Relaxed crystal structures

NaSrHfSbO6 (F-43m), relaxed in r2SCAN:
{"group": "F-43m", "cell": {"a": 8.035}, "sites": [["Na", "4a", 0, 0, 0], ["Sr", "4b", 0.5, 0.5, 0.5], ["Hf", "4c", 0.25, 0.25, 0.25], ["Sb", "4d", 0.75, 0.75, 0.75], ["O", "24g", 0.5054, 0.25, 0.25]]}

NaSbO2 (C2/c), relaxed in r2SCAN:
{"group": "C2/c", "cell": {"a": 7.51, "b": 7.597, "c": 5.546, "beta": 128.62}, "sites": [["Na", "4e", 0, 0.6189, 0.25], ["Sb", "4e", 0, 0.1105, 0.25], ["O", "8f", 0.2002, 0.9443, 0.2457]]}

Sb2O3 (Pccn), relaxed in r2SCAN:
{"group": "Pccn", "cell": {"a": 5.029, "b": 12.519, "c": 5.438}, "sites": [["Sb", "8e", 0.0465, 0.1274, 0.1786], ["O", "4c", 0.25, 0.25, 0.0247], ["O", "8e", 0.152, 0.0592, 0.8567]]}

SbO2 (C2/c), relaxed in r2SCAN:
{"group": "C2/c", "cell": {"a": 12.126, "b": 4.864, "c": 5.406, "beta": 104.22}, "sites": [["Sb", "4c", 0.25, 0.25, 0], ["Sb", "4e", 0, 0.2875, 0.25], ["O", "8f", 0.1924, 0.0516, 0.6761], ["O", "8f", 0.0938, 0.4124, 0.9657]]}

SrSbO3 (P21/c), relaxed in r2SCAN:
{"group": "P2_1/c", "cell": {"a": 5.834, "b": 5.923, "c": 10.115, "beta": 125.02}, "sites": [["Sr", "4e", 0.2402, 0.0406, 0.7499], ["Sb", "2a", 0, 0, 0], ["Sb", "2d", 0.5, 0, 0.5], ["O", "4e", 0.1436, 0.2249, 0.4526], ["O", "4e", 0.2321, 0.6956, 0.4571], ["O", "4e", 0.3188, 0.0269, 0.2338]]}

HfSb2O6 (P3), relaxed in r2SCAN:
{"group": "P3", "cell": {"a": 5.407, "c": 4.901}, "sites": [["Sb", "1a", 0, 0, 0.06], ["Hf", "1b", "1/3", "2/3", 0.5249], ["Sb", "1c", "2/3", "1/3", 0.5183], ["O", "3d", 0.346, 0.0189, 0.2913], ["O", "3d", 0.991, 0.6101, 0.7346]]}

Sb2O3 (Fd-3m), relaxed in r2SCAN:
{"group": "Fd-3m", "origin": 1, "cell": {"a": 11.299}, "sites": [["Sb", "32e", 0.8866, 0.8866, 0.8866], ["O", "48f", 0.1843, 0, 0]]}

Sb8O11 (Imm2), relaxed in r2SCAN:
{"group": "Imm2", "cell": {"a": 8.059, "b": 7.861, "c": 11.326}, "sites": [["Sb", "4d", 0, 0.1912, 0.12], ["Sb", "4c", 0.2278, 0, 0.8856], ["Sb", "4c", 0.2794, 0, 0.3752], ["Sb", "4d", 0, 0.2717, 0.643], ["O", "8e", 0.1839, 0.1849, 0.0008], ["O", "2a", 0, 0, 0.8172], ["O", "8e", 0.3167, 0.1811, 0.2555], ["O", "2b", 0, 0.5, 0.945], ["O", "2b", 0, 0.5, 0.5697]]}

Sb16O23 (P-421m), relaxed in r2SCAN:
{"group": "P-42_1m", "cell": {"a": 11.282, "c": 11.325}, "sites": [["Sb", "4e", 0.4057, 0.9057, 0.8819], ["Sb", "4e", 0.1151, 0.6151, 0.8847], ["Sb", "8f", 0.1092, 0.1179, 0.3862], ["Sb", "4e", 0.3689, 0.8689, 0.3593], ["Sb", "4e", 0.1434, 0.6434, 0.3712], ["Sb", "8f", 0.3635, 0.6378, 0.1362], ["O", "8f", 0.1837, 0.5015, 0.999], ["O", "2c", 0, 0.5, 0.8148], ["O", "8f", 0.1846, 0.0076, 0.5009], ["O", "4d", 0, 0, 0.3164], ["O", "8f", 0.4361, 0.7512, 0.2492], ["O", "8f", 0.0697, 0.7499, 0.2526], ["O", "4e", 0.257, 0.757, 0.4376], ["O", "4e", 0.2488, 0.7488, 0.0665]]}

Sb16O21 (P-43m), no spin, relaxed in r2SCAN:
{"group": "P-43m", "cell": {"a": 11.392}, "sites": [["Sb", "4e", 0.9118, 0.9118, 0.9118], ["Sb", "12i", 0.3871, 0.3871, 0.8879], ["Sb", "4e", 0.3663, 0.3663, 0.3663], ["Sb", "12i", 0.1424, 0.1424, 0.367], ["O", "6g", 0.1816, 0.5, 0.5], ["O", "12h", 0.3164, 0.5, 0], ["O", "12i", 0.2542, 0.2542, 0.4387], ["O", "12i", 0.2554, 0.2554, 0.074]]}

Sb4O5 (Imm2), relaxed in r2SCAN:
{"group": "Imm2", "cell": {"a": 8.007, "b": 24.351, "c": 11.58}, "sites": [["Sb", "4c", 0.1773, 0, 0.912], ["Sb", "4d", 0, 0.0583, 0.0855], ["Sb", "8e", 0.2269, 0.3374, 0.8907], ["Sb", "4d", 0, 0.4041, 0.1239], ["Sb", "4d", 0, 0.255, 0.1009], ["Sb", "4c", 0.2762, 0, 0.3868], ["Sb", "4d", 0, 0.4259, 0.6657], ["Sb", "8e", 0.2262, 0.1752, 0.8544], ["Sb", "4d", 0, 0.2452, 0.6295], ["Sb", "4d", 0, 0.0972, 0.6396], ["O", "8e", 0.1837, 0.3939, 0.01], ["O", "8e", 0.1842, 0.2732, -0.0071], ["O", "4d", 0, 0.3274, 0.1808], ["O", "4d", 0, 0.3387, 0.8218], ["O", "8e", 0.3168, 0.0602, 0.2758], ["O", "2b", 0, 0.5, 0.9584], ["O", "2b", 0, 0.5, 0.6], ["O", "8e", 0.1843, 0.2342, 0.7411], ["O", "8e", 0.183, 0.1136, 0.748], ["O", "4d", 0, 0.175, 0.9225], ["O", "4d", 0, 0.17, 0.5638]]}

Sb4O5 (I-4m2), relaxed in r2SCAN:
{"group": "I-4m2", "cell": {"a": 7.981, "c": 35.936}, "sites": [["Sb", "8i", 0.1768, 0, 0.9718], ["Sb", "8i", 0.2747, 0, 0.1295], ["Sb", "8i", 0.2746, 0, 0.4414], ["Sb", "8i", 0.2278, 0, 0.6354], ["Sb", "8i", 0.2268, 0, 0.2929], ["Sb", "8i", 0.273, 0, 0.7857], ["O", "16j", 0.3159, 0.1841, 0.0939], ["O", "4f", 0, 0.5, 0.8475], ["O", "4f", 0, 0.5, 0.9629], ["O", "16j", 0.1842, 0.1843, 0.6713], ["O", "4e", 0, 0, 0.7294], ["O", "4e", 0, 0, 0.613], ["O", "8h", 0.1844, 0.6844, 0.25], ["O", "4f", 0, 0.5, 0.3079]]}

Sb4O5 (P3m1), relaxed in r2SCAN:
{"group": "P3m1", "cell": {"a": 8.03, "c": 20.429}, "sites": [["Sb", "1a", 0, 0, 0.9128], ["Sb", "3d", 0.1179, 0.8821, 0.026], ["Sb", "1a", 0, 0, 0.3622], ["Sb", "3d", 0.8502, 0.1498, 0.2179], ["Sb", "1b", "1/3", "2/3", 0.2232], ["Sb", "3d", 0.4838, 0.5162, 0.3686], ["Sb", "1b", "1/3", "2/3", 0.6799], ["Sb", "3d", 0.1829, 0.8171, 0.5353], ["Sb", "1c", "2/3", "1/3", 0.543], ["Sb", "3d", 0.8177, 0.1823, 0.6878], ["Sb", "1c", "2/3", "1/3", -0.0064], ["Sb", "3d", 0.5179, 0.4821, 0.8501], ["O", "3d", 0.1213, 0.8787, 0.1955], ["O", "3d", 0.877, 0.123, 0.3129], ["O", "3d", 0.211, 0.789, 0.3914], ["O", "3d", 0.4556, 0.5444, 0.2735], ["O", "3d", 0.4557, 0.5443, 0.5129], ["O", "3d", 0.211, 0.789, 0.6304], ["O", "3d", 0.5442, 0.4558, 0.7104], ["O", "3d", 0.7888, 0.2112, 0.5928], ["O", "3d", 0.7896, 0.2104, 0.8271], ["O", "3d", 0.546, 0.454, 0.9441]]}
